Relaxed structures from a DFT study of cyclo[C(CH2)CHCHCHCH] adsorbed on Rh(211)

They can include metastable forms and reference structures, such as a clean host or a free molecule. Learned potentials proposed many of the starting structures, and made any amorphous part.

A slab (C6H6Rh72), relaxed in rev-vdW-DF2 with the first 36 atoms held:
84
Lattice="10.4379 0 0 -2.0876 10.227 0 0 0 25" pbc="T T F"
Rh 9.394 0.852 6
Rh 7.307 2.557 6
Rh 5.219 4.261 6
Rh 3.131 5.966 6
Rh 1.044 7.67 6
Rh -1.044 9.375 6
Rh 3.479 0 6.778
Rh 1.392 1.704 6.778
Rh -0.696 3.409 6.778
Rh 7.654 5.114 6.778
Rh 5.567 6.818 6.778
Rh 3.479 8.523 6.778
Rh 5.915 0.852 7.556
Rh 3.827 2.557 7.556
Rh 1.74 4.261 7.556
Rh -0.348 5.966 7.556
Rh 8.002 7.67 7.556
Rh 5.915 9.375 7.556
Rh 0 0 8.334
Rh 8.35 1.704 8.334
Rh 6.263 3.409 8.334
Rh 4.175 5.114 8.334
Rh 2.088 6.818 8.334
Rh 0 8.523 8.334
Rh 2.436 0.852 9.112
Rh 0.348 2.557 9.112
Rh 8.698 4.261 9.112
Rh 6.611 5.966 9.112
Rh 4.523 7.67 9.112
Rh 2.436 9.375 9.112
Rh 6.959 0 9.89
Rh 4.871 1.704 9.89
Rh 2.783 3.409 9.89
Rh 0.696 5.114 9.89
Rh -1.392 6.818 9.89
Rh 6.959 8.523 9.89
Rh 9.385 0.842 10.658
Rh 7.302 2.547 10.656
Rh 5.211 4.25 10.654
Rh 3.124 5.958 10.651
Rh 1.036 7.665 10.657
Rh -1.057 9.361 10.67
Rh 1.355 1.691 11.427
Rh 9.724 3.385 11.437
Rh 7.65 5.083 11.418
Rh 5.556 6.79 11.395
Rh 3.465 8.504 11.39
Rh 1.371 10.214 11.392
Rh 5.915 0.85 12.172
Rh 3.818 2.558 12.172
Rh 1.717 4.253 12.186
Rh -0.349 5.963 12.175
Rh 8.025 7.651 12.209
Rh 5.922 9.363 12.178
Rh 8.335 1.687 13.018
Rh 6.247 3.405 13.029
Rh 4.153 5.114 13.033
Rh 2.084 6.829 13.027
Rh 0.007 8.517 13.047
Rh 8.347 10.214 13.041
Rh 2.436 0.838 13.698
Rh 6.56 5.971 13.677
Rh 4.502 7.664 13.693
Rh 2.43 9.365 13.692
Rh 0.341 2.521 13.823
Rh 8.661 4.245 13.754
Rh 4.85 1.656 14.412
Rh 2.81 3.355 14.41
Rh 0.753 5.144 14.418
Rh 6.902 8.493 14.418
Rh 4.833 10.181 14.413
Rh 8.974 6.759 14.501
C -0.158 2.327 15.899
C 8.457 4.164 15.883
H 9.508 1.551 15.953
H 7.602 3.506 16.062
C -0.611 3.684 16.054
C 8.438 5.594 16.269
H 0.769 2.068 16.425
C 0.22 4.829 16.425
C -0.652 5.991 16.554
H 7.553 6.07 16.693
H 1.155 4.72 16.982
H -0.36 6.899 17.08

A slab (C6H6Rh72), relaxed in rev-vdW-DF2 with the first 36 atoms held:
84
Lattice="10.4379 0 0 -2.0876 10.227 0 0 0 25" pbc="T T F"
Rh 9.394 0.852 6
Rh 7.307 2.557 6
Rh 5.219 4.261 6
Rh 3.131 5.966 6
Rh 1.044 7.67 6
Rh -1.044 9.375 6
Rh 3.479 0 6.778
Rh 1.392 1.704 6.778
Rh -0.696 3.409 6.778
Rh 7.654 5.114 6.778
Rh 5.567 6.818 6.778
Rh 3.479 8.523 6.778
Rh 5.915 0.852 7.556
Rh 3.827 2.557 7.556
Rh 1.74 4.261 7.556
Rh -0.348 5.966 7.556
Rh 8.002 7.67 7.556
Rh 5.915 9.375 7.556
Rh 0 0 8.334
Rh 8.35 1.704 8.334
Rh 6.263 3.409 8.334
Rh 4.175 5.114 8.334
Rh 2.088 6.818 8.334
Rh 0 8.523 8.334
Rh 2.436 0.852 9.112
Rh 0.348 2.557 9.112
Rh 8.698 4.261 9.112
Rh 6.611 5.966 9.112
Rh 4.523 7.67 9.112
Rh 2.436 9.375 9.112
Rh 6.959 0 9.89
Rh 4.871 1.704 9.89
Rh 2.783 3.409 9.89
Rh 0.696 5.114 9.89
Rh -1.392 6.818 9.89
Rh 6.959 8.523 9.89
Rh 9.389 0.845 10.657
Rh 7.295 2.543 10.658
Rh 5.207 4.251 10.656
Rh 3.125 5.957 10.655
Rh 1.036 7.657 10.656
Rh -1.055 9.361 10.658
Rh 1.381 1.688 11.386
Rh 9.728 3.395 11.387
Rh 7.627 5.098 11.397
Rh 5.535 6.808 11.435
Rh 3.476 8.489 11.435
Rh 1.382 10.197 11.397
Rh 5.933 0.837 12.19
Rh 3.832 2.548 12.174
Rh 1.739 4.26 12.175
Rh -0.357 5.968 12.174
Rh 7.983 7.685 12.191
Rh 5.909 9.368 12.195
Rh 0.004 0.012 13.032
Rh 8.361 1.71 13.032
Rh 6.267 3.397 13.036
Rh 4.17 5.092 13.022
Rh 2.067 6.809 13.022
Rh -0.013 8.524 13.036
Rh 2.421 0.846 13.692
Rh 0.339 2.546 13.689
Rh 8.695 4.245 13.692
Rh 6.626 5.934 13.687
Rh 2.401 9.383 13.686
Rh 4.457 7.59 13.899
Rh 4.81 1.686 14.406
Rh 2.739 3.363 14.412
Rh 0.66 5.061 14.412
Rh 9.04 6.754 14.406
Rh 6.924 0 14.459
Rh 6.966 8.489 14.459
C 3.898 6.903 15.893
H 4.253 5.878 16.029
H 2.822 7.046 16.029
C 4.775 7.978 16.154
C 6.238 7.893 16.359
C 4.398 9.395 16.358
C 6.739 9.227 16.526
C 5.605 10.153 16.526
H 6.721 6.979 16.709
H 3.406 9.684 16.709
H 7.754 0.942 16.913
H 7.722 9.491 16.915

A slab (C6H6Rh72), relaxed in rev-vdW-DF2 with the first 36 atoms held:
84
Lattice="10.4379 0 0 -2.0876 10.227 0 0 0 25" pbc="T T F"
Rh 9.394 0.852 6
Rh 7.307 2.557 6
Rh 5.219 4.261 6
Rh 3.131 5.966 6
Rh 1.044 7.67 6
Rh -1.044 9.375 6
Rh 3.479 0 6.778
Rh 1.392 1.704 6.778
Rh -0.696 3.409 6.778
Rh 7.654 5.114 6.778
Rh 5.567 6.818 6.778
Rh 3.479 8.523 6.778
Rh 5.915 0.852 7.556
Rh 3.827 2.557 7.556
Rh 1.74 4.261 7.556
Rh -0.348 5.966 7.556
Rh 8.002 7.67 7.556
Rh 5.915 9.375 7.556
Rh 0 0 8.334
Rh 8.35 1.704 8.334
Rh 6.263 3.409 8.334
Rh 4.175 5.114 8.334
Rh 2.088 6.818 8.334
Rh 0 8.523 8.334
Rh 2.436 0.852 9.112
Rh 0.348 2.557 9.112
Rh 8.698 4.261 9.112
Rh 6.611 5.966 9.112
Rh 4.523 7.67 9.112
Rh 2.436 9.375 9.112
Rh 6.959 0 9.89
Rh 4.871 1.704 9.89
Rh 2.783 3.409 9.89
Rh 0.696 5.114 9.89
Rh -1.392 6.818 9.89
Rh 6.959 8.523 9.89
Rh 9.386 0.84 10.662
Rh 7.296 2.545 10.652
Rh 5.207 4.254 10.659
Rh 3.123 5.957 10.658
Rh 1.037 7.656 10.658
Rh -1.057 9.36 10.661
Rh 1.378 1.686 11.39
Rh 9.727 3.389 11.391
Rh 7.628 5.1 11.4
Rh 5.535 6.809 11.43
Rh 3.481 8.485 11.435
Rh 1.38 10.2 11.394
Rh 5.921 0.837 12.177
Rh 3.834 2.55 12.188
Rh 1.739 4.261 12.177
Rh -0.357 5.971 12.177
Rh 7.982 7.686 12.194
Rh 5.909 9.377 12.2
Rh 10.427 0.002 13.044
Rh 8.36 1.709 13.025
Rh 6.27 3.399 13.031
Rh 4.167 5.104 13.028
Rh 2.076 6.812 13.034
Rh -0.013 8.526 13.038
Rh 2.417 0.843 13.693
Rh 0.338 2.55 13.693
Rh 8.697 4.246 13.693
Rh 6.628 5.926 13.677
Rh 2.386 9.378 13.674
Rh 4.484 7.634 13.893
Rh 4.805 1.693 14.416
Rh 2.734 3.365 14.415
Rh 0.662 5.068 14.415
Rh 9.044 6.757 14.409
Rh 6.914 0.065 14.464
Rh 6.958 8.468 14.489
C 4.96 6.986 15.99
C 4.02 8.063 16.009
H 4.7 5.933 16.096
H 2.946 7.95 16.174
C 6.292 7.525 16.327
C 4.755 9.307 16.345
C 6.282 0.383 16.512
C 6.168 8.941 16.512
H 5.203 0.46 16.695
H 7.078 6.901 16.754
H 6.889 1.16 16.983
H 6.883 9.582 17.028

A slab (C6H6Rh72), relaxed in rev-vdW-DF2 with the first 36 atoms held:
84
Lattice="10.4379 0 0 -2.0876 10.227 0 0 0 25" pbc="T T F"
Rh 9.394 0.852 6
Rh 7.307 2.557 6
Rh 5.219 4.261 6
Rh 3.131 5.966 6
Rh 1.044 7.67 6
Rh -1.044 9.375 6
Rh 3.479 0 6.778
Rh 1.392 1.704 6.778
Rh -0.696 3.409 6.778
Rh 7.654 5.114 6.778
Rh 5.567 6.818 6.778
Rh 3.479 8.523 6.778
Rh 5.915 0.852 7.556
Rh 3.827 2.557 7.556
Rh 1.74 4.261 7.556
Rh -0.348 5.966 7.556
Rh 8.002 7.67 7.556
Rh 5.915 9.375 7.556
Rh 0 0 8.334
Rh 8.35 1.704 8.334
Rh 6.263 3.409 8.334
Rh 4.175 5.114 8.334
Rh 2.088 6.818 8.334
Rh 0 8.523 8.334
Rh 2.436 0.852 9.112
Rh 0.348 2.557 9.112
Rh 8.698 4.261 9.112
Rh 6.611 5.966 9.112
Rh 4.523 7.67 9.112
Rh 2.436 9.375 9.112
Rh 6.959 0 9.89
Rh 4.871 1.704 9.89
Rh 2.783 3.409 9.89
Rh 0.696 5.114 9.89
Rh -1.392 6.818 9.89
Rh 6.959 8.523 9.89
Rh 9.385 0.841 10.652
Rh 7.292 2.546 10.654
Rh 5.205 4.25 10.652
Rh 3.123 5.956 10.656
Rh 1.035 7.655 10.652
Rh -1.052 9.359 10.654
Rh 1.372 1.691 11.412
Rh 9.732 3.387 11.412
Rh 7.635 5.093 11.402
Rh 5.547 6.798 11.403
Rh 3.463 8.499 11.403
Rh 1.375 10.204 11.402
Rh 5.925 0.841 12.194
Rh 3.829 2.557 12.174
Rh 1.721 4.239 12.184
Rh -0.348 5.967 12.174
Rh 7.989 7.678 12.194
Rh 5.91 9.369 12.187
Rh 8.341 1.714 12.989
Rh 6.259 3.418 13.037
Rh 4.169 5.106 13.043
Rh 2.081 6.81 13.043
Rh 0.009 8.521 13.037
Rh -2.077 10.22 12.989
Rh 2.436 0.848 13.692
Rh 8.694 4.261 13.691
Rh 6.605 5.973 13.703
Rh 4.504 7.647 13.694
Rh 2.444 9.371 13.703
Rh 0.294 2.491 13.846
Rh 4.829 1.677 14.406
Rh 2.754 3.369 14.416
Rh 0.662 5.077 14.416
Rh 9.028 6.771 14.407
Rh 6.967 0.017 14.485
Rh 6.973 8.533 14.485
C -0.191 1.895 15.902
C 9.346 0.792 16.036
C 7.903 0.883 16.23
C 7.635 9.623 16.231
H 0.824 1.688 16.267
H 9.84 2.848 16.267
H 7.412 1.831 16.455
H -1.776 9.33 16.456
C 6.451 8.872 16.568
C 5.315 9.801 16.568
H 6.441 7.917 17.093
H 4.381 9.601 17.093

A slab (C6H6Rh72), relaxed in rev-vdW-DF2 with the first 36 atoms held:
84
Lattice="10.4379 0 0 -2.0876 10.227 0 0 0 25" pbc="T T F"
Rh 9.394 0.852 6
Rh 7.307 2.557 6
Rh 5.219 4.261 6
Rh 3.131 5.966 6
Rh 1.044 7.67 6
Rh -1.044 9.375 6
Rh 3.479 0 6.778
Rh 1.392 1.704 6.778
Rh -0.696 3.409 6.778
Rh 7.654 5.114 6.778
Rh 5.567 6.818 6.778
Rh 3.479 8.523 6.778
Rh 5.915 0.852 7.556
Rh 3.827 2.557 7.556
Rh 1.74 4.261 7.556
Rh -0.348 5.966 7.556
Rh 8.002 7.67 7.556
Rh 5.915 9.375 7.556
Rh 0 0 8.334
Rh 8.35 1.704 8.334
Rh 6.263 3.409 8.334
Rh 4.175 5.114 8.334
Rh 2.088 6.818 8.334
Rh 0 8.523 8.334
Rh 2.436 0.852 9.112
Rh 0.348 2.557 9.112
Rh 8.698 4.261 9.112
Rh 6.611 5.966 9.112
Rh 4.523 7.67 9.112
Rh 2.436 9.375 9.112
Rh 6.959 0 9.89
Rh 4.871 1.704 9.89
Rh 2.783 3.409 9.89
Rh 0.696 5.114 9.89
Rh -1.392 6.818 9.89
Rh 6.959 8.523 9.89
Rh 7.295 2.543 10.649
Rh 5.215 4.258 10.644
Rh 3.126 5.957 10.645
Rh 9.391 0.841 10.662
Rh 1.028 7.656 10.668
Rh -1.054 9.363 10.688
Rh 1.368 1.681 11.407
Rh 9.724 3.379 11.41
Rh 7.64 5.083 11.401
Rh 5.547 6.796 11.397
Rh 3.458 8.495 11.388
Rh 1.365 10.194 11.394
Rh 5.906 0.845 12.163
Rh 3.815 2.553 12.163
Rh 1.717 4.239 12.174
Rh -0.349 5.972 12.181
Rh 8.005 7.67 12.169
Rh 5.921 9.376 12.171
Rh 8.327 1.693 13.007
Rh 6.252 3.4 13.026
Rh 4.157 5.102 13.032
Rh 2.08 6.8 13.029
Rh 8.346 10.222 13.148
Rh 0.016 8.5 13.244
Rh 2.46 0.853 13.703
Rh 8.678 4.232 13.703
Rh 6.568 5.914 13.689
Rh 4.491 7.643 13.695
Rh 2.469 9.359 13.683
Rh 0.294 2.535 13.805
Rh 4.871 1.691 14.407
Rh 2.77 3.4 14.411
Rh 0.662 5.072 14.413
Rh 8.935 6.737 14.441
Rh 6.885 8.435 14.409
Rh 4.828 10.187 14.405
C 1.838 0.028 15.488
C 0.373 0.248 15.509
C -0.039 8.788 15.483
C -0.152 1.597 15.671
H 0.909 8.38 15.847
H 9.214 1.659 15.899
C 8.081 9.205 15.921
C -1.294 8.164 15.963
H 2.438 0.625 16.2
H 0.457 2.234 16.334
H 7.327 9.252 16.724
H -1.258 7.473 16.819
